Relaxed structures: I4/mcm Cr5B3(101) on Pm-3m NiAl(110)

3 cells of Cr5B3(101) on 8 of NiAl(110), with [13-1] along [1-11]; the film is strained by +1.8% and −0.3% in the plane and −0.2% along its normal. The learned potential PET-MAD placed the film on the substrate, for up to three pairs of terminations. DFT then relaxed up to 6 Å on each side of the interface, with the rest of the substrate held and the rest of the film rigid, and the same atoms of each slab alone.

The strained slab of I4/mcm Cr5B3(101) alone (45 B and 75 Cr atoms), relaxed in r2SCAN+rVV10:
120
Lattice="5.7145 8.0815 0 -5.7145 8.0815 0 0 0 24" pbc="T T F"
B -0.929 1.733 6.522
B -0.929 7.12 6.522
B -0.929 12.508 6.522
Cr -2.243 3.445 6.697
Cr 3.472 6.139 6.697
Cr -2.243 8.833 6.697
B 1.639 5.147 6.822
B -4.076 7.841 6.822
B 1.639 10.534 6.822
Cr 1.323 7.184 7.332
Cr -4.391 9.878 7.332
Cr 1.323 12.572 7.332
Cr -2.662 6.366 7.367
Cr 3.052 9.06 7.367
Cr -2.662 11.754 7.367
Cr -0.37 5.505 7.633
Cr 5.344 8.199 7.633
Cr -0.37 10.893 7.633
B 0.975 3.872 7.758
B 0.975 9.26 7.758
B 0.975 14.648 7.758
Cr -0.825 2.815 8.281
Cr -0.825 8.203 8.281
Cr -0.825 13.59 8.281
B -2.202 4.573 8.566
B 3.513 7.267 8.566
B -2.202 9.96 8.566
Cr 2.155 5.465 8.904
Cr -3.56 8.159 8.904
Cr 2.155 10.853 8.904
B 0.356 1.234 9.206
B 0.356 6.621 9.206
B 0.356 12.009 9.206
Cr 1.75 2.779 9.609
Cr 1.75 8.167 9.609
Cr 1.75 13.555 9.609
Cr 0.067 4.542 9.764
Cr 0.067 9.929 9.764
Cr 0.067 15.317 9.764
Cr -1.71 6.312 9.877
Cr 4.005 9.006 9.877
Cr -1.71 11.699 9.877
B -0.281 2.484 10.325
B -0.281 7.872 10.325
B -0.281 13.26 10.325
Cr -2.125 3.624 10.618
Cr 3.59 6.317 10.618
Cr -2.125 9.011 10.618
B 2.233 4.538 10.939
B -3.481 7.232 10.939
B 2.233 9.926 10.939
Cr 0.864 6.317 11.255
Cr -4.851 9.011 11.255
Cr 0.864 11.705 11.255
B -0.975 5.182 11.561
B 4.739 7.876 11.561
B -0.975 10.57 11.561
Cr 0.453 3.628 12.002
Cr 0.453 9.015 12.002
Cr 0.453 14.403 12.002
Cr -1.285 1.852 12.12
Cr -1.285 7.239 12.12
Cr -1.285 12.627 12.12
Cr -3.02 5.466 12.235
Cr 2.695 8.159 12.235
Cr -3.02 10.853 12.235
B -1.593 3.909 12.68
B 4.122 6.603 12.68
B -1.593 9.297 12.68
Cr 2.291 5.468 12.973
Cr -3.424 8.162 12.973
Cr 2.291 10.856 12.973
B 0.934 1.855 13.29
B 0.934 7.243 13.29
B 0.934 12.631 13.29
Cr -0.436 5.472 13.614
Cr 5.279 8.166 13.614
Cr -0.436 10.86 13.614
B -2.277 6.593 13.928
B 3.437 9.286 13.928
B -2.277 11.98 13.928
Cr -0.839 2.761 14.34
Cr -0.839 8.148 14.34
Cr -0.839 13.536 14.34
Cr -2.59 4.542 14.514
Cr 3.124 7.236 14.514
Cr -2.59 9.93 14.514
Cr 1.414 3.599 14.615
Cr -4.3 6.293 14.615
Cr 1.414 8.987 14.615
B 2.82 5.16 15.029
B -2.894 7.853 15.029
B 2.82 10.547 15.029
Cr 0.997 6.321 15.293
Cr -4.718 9.015 15.293
Cr 0.997 11.708 15.293
B -0.377 4.519 15.609
B -0.377 9.907 15.609
B -0.377 15.294 15.609
Cr -1.673 6.322 15.986
Cr 4.041 9.016 15.986
Cr -1.673 11.71 15.986
B -3.538 5.22 16.498
B 2.176 7.914 16.498
B -3.538 10.608 16.498
Cr -2.163 3.599 16.603
Cr 3.552 6.293 16.603
Cr -2.163 8.987 16.603
Cr 0.049 2.665 16.768
Cr 1.644 4.595 16.774
Cr -4.071 7.289 16.774
Cr 0.049 8.053 16.768
Cr 1.644 9.983 16.774
Cr 0.049 13.44 16.768
B 1.507 6.602 17.384
B -4.207 9.295 17.384
B 1.507 11.989 17.384
Cr -0.301 5.511 17.476
Cr 5.414 8.205 17.476
Cr -0.301 10.899 17.476
